Relaxed structures: LuOH

In LuOH, a fraction x of the H atoms was replaced by F. Every composition used one cell of 12 atoms with 4 of these sites, and the atoms and the lattice relaxed.

LuOH (R-3m), relaxed in PBE0-1/3:
{"group": "R-3m", "cell": {"a": 3.68, "c": 18.079}, "sites": [["H", "6c", 0, 0, 0.1326], ["Lu", "6c", 0, 0, 0.2556], ["O", "6c", 0, 0, 0.3816]]}

Lu4O4H3F (Pm), relaxed in PBEsol:
{"group": "Pm", "cell": {"a": 6.362, "b": 3.667, "c": 6.398, "beta": 109.28}, "sites": [["F", "1a", 0.3672, 0, 0.0994], ["H", "1a", 0.6407, 0, 0.8961], ["H", "1b", 0.123, 0.5, 0.8933], ["H", "1b", 0.8686, 0.5, 0.1064], ["Lu", "1a", 0.2406, 0, 0.7284], ["Lu", "1a", 0.7588, 0, 0.2692], ["Lu", "1b", 0.255, 0.5, 0.2706], ["Lu", "1b", 0.7453, 0.5, 0.7334], ["O", "1a", 0.1183, 0, 0.3569], ["O", "1a", 0.8817, 0, 0.643], ["O", "1b", 0.3806, 0.5, 0.6442], ["O", "1b", 0.6201, 0.5, 0.3591]]}

Lu4O4H3F (Pm), relaxed in r2SCAN:
{"group": "Pm", "cell": {"a": 6.39, "b": 3.684, "c": 6.427, "beta": 109.28}, "sites": [["F", "1a", 0.3676, 0, 0.0996], ["H", "1a", 0.6405, 0, 0.8964], ["H", "1b", 0.1235, 0.5, 0.8943], ["H", "1b", 0.868, 0.5, 0.106], ["Lu", "1a", 0.2408, 0, 0.7284], ["Lu", "1a", 0.7585, 0, 0.269], ["Lu", "1b", 0.2551, 0.5, 0.2701], ["Lu", "1b", 0.7454, 0.5, 0.7335], ["O", "1a", 0.1186, 0, 0.3568], ["O", "1a", 0.8817, 0, 0.6426], ["O", "1b", 0.3804, 0.5, 0.6442], ["O", "1b", 0.6199, 0.5, 0.3591]]}

Lu2O2HF (R3m), relaxed in HSE06:
{"group": "R3m", "cell": {"a": 3.712, "c": 18.481}, "sites": [["F", "3a", 0, 0, 0.6321], ["H", "3a", 0, 0, 0.3704], ["Lu", "3a", 0, 0, 0.2413], ["Lu", "3a", 0, 0, 0.7573], ["O", "3a", 0, 0, 0.1198], ["O", "3a", 0, 0, 0.8792]]}

Lu2O2HF (R3m), relaxed in PBEsol:
{"group": "R3m", "cell": {"a": 3.685, "c": 18.319}, "sites": [["F", "3a", 0, 0, 0.3678], ["H", "3a", 0, 0, 0.6295], ["Lu", "3a", 0, 0, 0.2429], ["Lu", "3a", 0, 0, 0.7586], ["O", "3a", 0, 0, 0.1207], ["O", "3a", 0, 0, 0.8805]]}

Lu2O2HF (R3m), relaxed in r2SCAN:
{"group": "R3m", "cell": {"a": 3.7, "c": 18.375}, "sites": [["F", "3a", 0, 0, 0.6321], ["H", "3a", 0, 0, 0.3701], ["Lu", "3a", 0, 0, 0.2417], ["Lu", "3a", 0, 0, 0.757], ["O", "3a", 0, 0, 0.1196], ["O", "3a", 0, 0, 0.8795]]}

Lu2O2HF (R3m), relaxed in PBE0-1/3:
{"group": "R3m", "cell": {"a": 3.706, "c": 18.433}, "sites": [["F", "3a", 0, 0, 0.632], ["H", "3a", 0, 0, 0.3702], ["Lu", "3a", 0, 0, 0.2415], ["Lu", "3a", 0, 0, 0.7573], ["O", "3a", 0, 0, 0.1198], ["O", "3a", 0, 0, 0.8792]]}

Lu4O4HF3 (Pm), relaxed in PBEsol:
{"group": "Pm", "cell": {"a": 6.406, "b": 3.695, "c": 6.51, "beta": 109.11}, "sites": [["F", "1a", 0.3594, 0, 0.1058], ["F", "1a", 0.6298, 0, 0.8981], ["F", "1b", 0.8772, 0.5, 0.1042], ["H", "1b", 0.1287, 0.5, 0.8797], ["Lu", "1a", 0.2392, 0, 0.7266], ["Lu", "1a", 0.7604, 0, 0.277], ["Lu", "1b", 0.259, 0.5, 0.2789], ["Lu", "1b", 0.7448, 0.5, 0.7255], ["O", "1a", 0.1195, 0, 0.3661], ["O", "1a", 0.8784, 0, 0.6402], ["O", "1b", 0.3808, 0.5, 0.6374], ["O", "1b", 0.6228, 0.5, 0.3606]]}

Lu4O4HF3 (Pm), relaxed in r2SCAN:
{"group": "Pm", "cell": {"a": 6.431, "b": 3.709, "c": 6.526, "beta": 109.14}, "sites": [["F", "1a", 0.3606, 0, 0.1058], ["F", "1a", 0.63, 0, 0.898], ["F", "1b", 0.876, 0.5, 0.104], ["H", "1b", 0.1295, 0.5, 0.8818], ["Lu", "1a", 0.2397, 0, 0.727], ["Lu", "1a", 0.7599, 0, 0.2762], ["Lu", "1b", 0.2586, 0.5, 0.2775], ["Lu", "1b", 0.7446, 0.5, 0.7261], ["O", "1a", 0.1193, 0, 0.3651], ["O", "1a", 0.8786, 0, 0.6405], ["O", "1b", 0.3808, 0.5, 0.6376], ["O", "1b", 0.6225, 0.5, 0.3602]]}

LuOF (R-3m), relaxed in PBE0-1/3:
{"group": "R-3m", "cell": {"a": 3.727, "c": 18.613}, "sites": [["F", "6c", 0, 0, 0.3694], ["Lu", "6c", 0, 0, 0.241], ["O", "6c", 0, 0, 0.1213]]}
